Relaxed surfaces of Mn3Te4Mg (P4/nmm)

Miller indices refer to the conventional cell with roughly a = 4.3 Å, c = 73.7 Å. A slab's termination, or an adsorbate's site, needn't be the most stable one. Unless it was free, the lattice is the bulk crystal's, which may come from another functional.

A (001) slab (6 Mg, 18 Mn and 24 Te atoms), relaxed in r2SCAN+rVV10 with the first 40 atoms held:
48
Lattice="4.2748 0 0 0 4.2748 0 0 0 85.0688" pbc="T T F"
Te 2.137 0 13.451
Mg 0 2.137 13.69
Mg 2.137 0 16.37
Te 0 2.137 16.511
Te 2.137 0 19.368
Mg 0 2.137 19.451
Mg 2.137 0 22.276
Te 0 2.137 22.359
Te 2.137 0 25.216
Mg 0 2.137 25.357
Mg 2.137 0 28.037
Te 0 2.137 28.276
Te 2.137 0 31.247
Mn 0 0 32.903
Mn 2.137 2.137 32.903
Te 0 2.137 34.567
Te 2.137 0 37.424
Mn 0 0 39.091
Mn 2.137 2.137 39.091
Te 0 2.137 40.757
Te 2.137 0 43.616
Mn 0 0 45.282
Mn 2.137 2.137 45.282
Te 0 2.137 46.948
Te 2.137 0 49.808
Mn 0 0 51.474
Mn 2.137 2.137 51.474
Te 0 2.137 53.14
Te 2.137 0 56
Mn 0 0 57.667
Mn 2.137 2.137 57.667
Te 0 2.137 59.333
Te 2.137 0 62.193
Mn 0 0 63.859
Mn 2.137 2.137 63.859
Te 0 2.137 65.525
Te 2.137 0 68.385
Mn 0 0 70.051
Mn 2.137 2.137 70.051
Te 0 2.137 71.717
Te 2.137 0 7.149
Mn 0 0 8.816
Mn 2.137 2.137 8.816
Te 0 2.137 10.473
Te 2.137 0 74.589
Mn 0 0 76.256
Mn 2.137 2.137 76.256
Te 0 2.137 77.924

A (001) slab (6 Mg, 18 Mn and 24 Te atoms), relaxed in r2SCAN+rVV10:
48
Lattice="4.2748 0 0 0 4.2748 0 0 0 85.1007" pbc="T T F"
Te 0 2.137 7.199
Mg 2.137 0 7.427
Te 2.137 0 10.227
Mg 0 2.137 10.192
Mg 2.137 0 13.045
Te 0 2.137 13.193
Te 2.137 0 16.203
Mn 0 0 17.856
Mn 2.137 2.137 17.856
Te 0 2.137 19.52
Te 2.137 0 22.361
Mn 0 0 24.026
Mn 2.137 2.137 24.026
Te 0 2.137 25.691
Te 2.137 0 28.535
Mn 0 0 30.2
Mn 2.137 2.137 30.2
Te 0 2.137 31.866
Te 2.137 0 34.71
Mn 0 0 36.375
Mn 2.137 2.137 36.375
Te 0 2.137 38.04
Te 2.137 0 40.885
Mn 0 0 42.55
Mn 2.137 2.137 42.55
Te 0 2.137 44.216
Te 2.137 0 47.061
Mn 0 0 48.726
Mn 2.137 2.137 48.726
Te 0 2.137 50.391
Te 2.137 0 53.235
Mn 0 0 54.9
Mn 2.137 2.137 54.9
Te 0 2.137 56.565
Te 2.137 0 59.409
Mn 0 0 61.075
Mn 2.137 2.137 61.075
Te 0 2.137 62.74
Te 2.137 0 65.581
Mn 0 0 67.244
Mn 2.137 2.137 67.244
Te 0 2.137 68.898
Te 2.137 0 71.908
Mg 0 2.137 72.056
Mg 2.137 0 74.908
Te 0 2.137 74.873
Mg 0 2.137 77.674
Te 2.137 0 77.902
